Relaxed point defects in ThPbI6 (P21/m)

Each is one defect in a periodic cell, named by the atoms that it adds and removes. Nearby atoms may have rearranged, and its site needn't be the most stable one. Unless it was free, the lattice is the bulk crystal's, which may come from another functional.

Tl in place of one Pb atom (I36Pb5Th6Tl, charge -1), relaxed in r2SCAN+rVV10:
48
Lattice="0 10.0452 0 -10.9897 0 6.9995 4.3861 0 13.9821" pbc="T T T"
I -1.024 5.672 1.498
I -1.026 9.389 1.498
I -3.218 2.506 2.379
I -3.15 7.531 4.592
I 1.023 7.536 4.611
I -5.246 0.632 5.5
I -1.162 0.642 5.515
I -5.244 4.384 5.498
I -1.157 4.372 5.505
Th -9.913 7.53 6.885
Th -1.094 7.526 6.895
Pb -5.541 7.55 6.87
Tl -7.681 2.51 7.027
Th -3.298 2.513 7.108
Pb 1.1 2.506 7.106
I -7.86 5.685 8.427
I -7.858 9.377 8.433
I -3.159 5.68 8.51
I 1.006 5.68 8.464
I -3.159 9.386 8.509
I 0.999 9.376 8.464
I -10.082 2.512 9.447
I -5.299 2.503 9.393
I -1.134 2.508 9.396
I -5.392 7.533 11.568
I -1.202 7.535 11.62
I 3.309 7.533 11.562
I -3.397 0.649 12.485
I -7.548 0.667 12.496
I 1.178 0.675 12.536
I 1.177 4.348 12.536
I -7.55 4.356 12.497
I -3.397 4.37 12.484
Pb -7.709 7.533 13.843
Th -3.312 7.531 13.886
Pb 1.095 7.534 13.861
Th -5.488 2.512 14.091
Pb -1.075 2.509 14.145
Th 3.319 2.51 14.103
I -5.405 5.684 15.506
I -1.253 5.695 15.481
I -5.408 9.384 15.504
I -1.251 9.364 15.482
I -7.603 2.505 16.353
I -3.424 2.511 16.417
I -3.406 7.535 18.598
I -5.722 0.605 19.455
I -5.722 4.409 19.453

Tl in place of one Pb atom (I36Pb5Th6Tl, charge +1), relaxed in r2SCAN+rVV10:
48
Lattice="0 10.0452 0 -10.9897 0 6.9995 4.3861 0 13.9821" pbc="T T T"
I -1.036 5.699 1.481
I -0.95 9.461 1.524
I -3.164 2.564 2.36
I -3.219 7.473 4.6
I 0.976 7.541 4.645
I -5.229 0.601 5.412
I -1.181 0.64 5.472
I -1.215 4.347 5.489
I -5.46 4.328 5.594
Pb -5.458 7.413 6.839
Tl -7.591 2.077 6.92
Th -9.939 7.515 6.883
Th -1.092 7.515 6.933
Th -3.268 2.493 7.124
Pb 1.137 2.463 7.132
I -3.194 5.654 8.527
I 0.96 5.68 8.488
I -7.815 9.332 8.464
I -3.214 9.37 8.498
I 0.967 9.374 8.484
I -7.924 5.824 8.618
I -5.454 2.514 9.315
I -9.867 2.585 9.291
I -1.195 2.495 9.419
I 3.348 7.547 11.572
I -5.408 7.553 11.58
I -1.19 7.56 11.627
I -7.572 0.674 12.521
I -3.399 0.68 12.478
I 1.21 0.697 12.521
I -7.582 4.367 12.534
I -3.415 4.383 12.473
I 1.267 4.39 12.477
Pb -7.698 7.497 13.86
Th -3.328 7.556 13.882
Pb 1.005 7.668 13.902
Th -5.495 2.522 14.095
Pb -1.113 2.588 14.127
Th 3.297 2.557 14.059
I -1.224 5.712 15.449
I -5.398 5.69 15.507
I -5.401 9.408 15.496
I -1.247 9.409 15.474
I -7.602 2.526 16.373
I -3.391 2.532 16.403
I -3.401 7.533 18.629
I -5.669 0.596 19.407
I -5.53 4.385 19.534

Tl in place of one Pb atom (I36Pb5Th6Tl, atomic moments summing to 0.7 μB), relaxed in r2SCAN+rVV10:
48
Lattice="0 10.0452 0 -10.9897 0 6.9995 4.3861 0 13.9821" pbc="T T T"
I -1.015 5.671 1.502
I -1 9.391 1.524
I -3.197 2.511 2.374
I -3.174 7.489 4.601
I 1.02 7.526 4.614
I -5.256 0.632 5.496
I -1.175 0.625 5.466
I -1.147 4.346 5.491
I -5.296 4.374 5.518
Th -9.899 7.524 6.917
Th -1.073 7.513 6.907
Pb -5.508 7.603 6.877
Tl -7.655 2.482 7.025
Th -3.269 2.504 7.103
Pb 1.134 2.478 7.098
I -7.849 5.708 8.474
I -3.16 5.681 8.506
I 1.006 5.68 8.469
I -7.842 9.391 8.456
I -3.143 9.39 8.519
I 1.008 9.369 8.458
I -10.022 2.509 9.399
I -5.33 2.52 9.365
I -1.136 2.506 9.388
I -5.377 7.528 11.569
I -1.187 7.533 11.631
I 3.344 7.536 11.597
I -3.38 0.643 12.495
I -7.538 0.659 12.494
I 1.189 0.674 12.535
I -7.548 4.344 12.501
I -3.386 4.366 12.491
I 1.196 4.356 12.523
Pb -7.686 7.525 13.834
Th -3.31 7.531 13.891
Pb 1.054 7.547 13.889
Th -5.481 2.507 14.094
Th 3.295 2.516 14.074
Pb -1.106 2.512 14.158
I -5.398 5.679 15.501
I -1.238 5.683 15.471
I -5.4 9.385 15.498
I -1.241 9.374 15.485
I -7.605 2.502 16.354
I -3.416 2.507 16.427
I -3.401 7.533 18.628
I -5.685 0.601 19.462
I -5.671 4.404 19.47
